Relaxed surfaces of Ti2AuN (Cmcm)

Miller indices refer to the conventional cell with roughly a = 3.0 Å, b = 16.5 Å, c = 4.3 Å. A slab's termination, or an adsorbate's site, needn't be the most stable one. Unless it was free, the lattice is the bulk crystal's, which may come from another functional.

A (010) slab (4 Au, 4 N and 8 Ti atoms), relaxed in r2SCAN:
16
Lattice="2.9977 0 0 0 4.2778 0 0 0 29.6021" pbc="T T F"
Au 0 1.069 7.355
Ti 1.499 3.208 8.457
N 0 3.208 9.84
Ti 0 1.069 10.063
Ti 1.499 3.208 11.259
N 1.499 1.069 11.487
Ti 0 1.069 12.907
Au 1.499 3.208 13.98
Au 1.499 1.069 15.622
Ti 0 3.208 16.695
N 1.499 3.208 18.116
Ti 1.499 1.069 18.343
Ti 0 3.208 19.539
N 0 1.069 19.762
Ti 1.499 1.069 21.145
Au 0 3.208 22.247

A (001) slab (6 Au, 6 N and 12 Ti atoms), relaxed in r2SCAN:
24
Lattice="2.9977 0 0 -1.4989 8.2787 0 0 0 25.3945" pbc="T T F"
Au 1.499 0.811 7.223
N 0 4.971 7.297
Ti 1.499 3.598 7.47
Ti 1.499 6.335 7.556
Ti 0 1.815 9.422
N 1.499 3.262 9.501
Ti 0 4.692 9.515
Au 0 7.491 9.495
Au 1.499 0.833 11.637
Ti 1.499 3.539 11.626
N 0 4.952 11.622
Ti 1.499 6.381 11.63
Ti 0 1.898 13.765
N 1.499 3.327 13.773
Ti 0 4.74 13.768
Au 0 7.446 13.757
Au 1.499 0.788 15.899
Ti 1.499 3.587 15.88
N 0 5.017 15.893
Ti 1.499 6.464 15.973
Ti 0 1.944 17.838
Ti 0 4.681 17.924
N 1.499 3.308 18.098
Au 0 7.468 18.172

A (150) slab (10 Au, 10 N and 20 Ti atoms), relaxed in r2SCAN:
40
Lattice="4.2778 0 0 0 11.167 0 0 0 24.7004" pbc="T T F"
Au 1.069 4.115 7.457
Ti 1.069 0.399 7.842
N 3.208 0.606 7.79
N 1.069 9.523 7.815
Ti 3.208 2.592 8.044
Ti 1.069 7.506 8.114
Ti 3.208 9.759 8.09
Au 3.208 5.777 8.217
Au 1.069 2.295 9.781
Ti 3.208 0.565 10.007
Ti 1.069 9.567 9.953
N 1.069 7.48 10.105
N 3.208 9.682 10.13
Ti 3.208 7.656 10.243
Ti 1.069 5.394 10.275
Au 3.208 3.71 10.659
Au 1.069 0.316 11.882
Ti 1.069 7.507 12.146
Ti 3.208 9.722 12.178
N 3.208 7.687 12.34
N 1.069 5.492 12.361
Ti 1.069 3.457 12.523
Ti 3.208 5.672 12.554
Au 3.208 1.696 12.818
Au 1.069 9.469 14.041
Ti 3.208 7.785 14.426
Ti 1.069 5.523 14.457
N 1.069 3.497 14.57
N 3.208 5.699 14.595
Ti 1.069 1.447 14.693
Ti 3.208 3.611 14.747
Au 3.208 10.884 14.919
Au 1.069 7.402 16.484
Ti 1.069 3.42 16.611
Ti 3.208 5.673 16.587
Ti 1.069 10.587 16.657
N 1.069 1.406 16.91
Ti 3.208 1.613 16.858
N 3.208 3.656 16.885
Au 3.208 9.064 17.244

A (170) slab (12 Au, 12 N and 24 Ti atoms), relaxed in r2SCAN:
48
Lattice="4.2778 0 0 0 13.3649 0 0 0 24.7249" pbc="T T F"
Au 3.208 2.544 7.351
Ti 1.069 4.44 7.43
N 1.069 6.455 7.459
Ti 3.208 6.614 7.784
Ti 1.069 8.446 7.831
N 3.208 8.656 7.817
Au 1.069 12.086 7.958
Ti 3.208 10.566 8.399
Au 3.208 0.164 9.086
Ti 1.069 1.901 9.174
N 1.069 3.994 9.351
Ti 3.208 4.138 9.497
Ti 1.069 6.096 9.58
N 3.208 6.177 9.766
Ti 3.208 8.225 9.997
Au 1.069 9.955 10.074
Ti 1.069 12.919 11.087
N 1.069 1.607 11.226
Au 3.208 11.203 11.167
Ti 3.208 1.759 11.422
Ti 1.069 3.656 11.361
N 3.208 3.79 11.571
Ti 3.208 5.834 11.766
Au 1.069 7.634 11.793
Au 3.208 8.839 12.932
Ti 1.069 10.639 12.958
N 1.069 12.683 13.154
Ti 1.069 1.349 13.302
Ti 3.208 12.818 13.364
N 3.208 1.501 13.499
Ti 3.208 3.554 13.638
Au 1.069 5.271 13.558
Au 3.208 6.519 14.651
Ti 1.069 8.248 14.728
N 1.069 10.297 14.959
Ti 3.208 10.377 15.144
Ti 1.069 12.335 15.228
N 3.208 12.48 15.374
Ti 3.208 1.208 15.551
Au 1.069 2.945 15.638
Ti 1.069 5.907 16.326
Au 3.208 4.387 16.767
N 1.069 7.818 16.908
Ti 3.208 8.028 16.894
Ti 1.069 9.859 16.941
N 3.208 10.019 17.265
Ti 3.208 12.034 17.295
Au 1.069 0.565 17.374
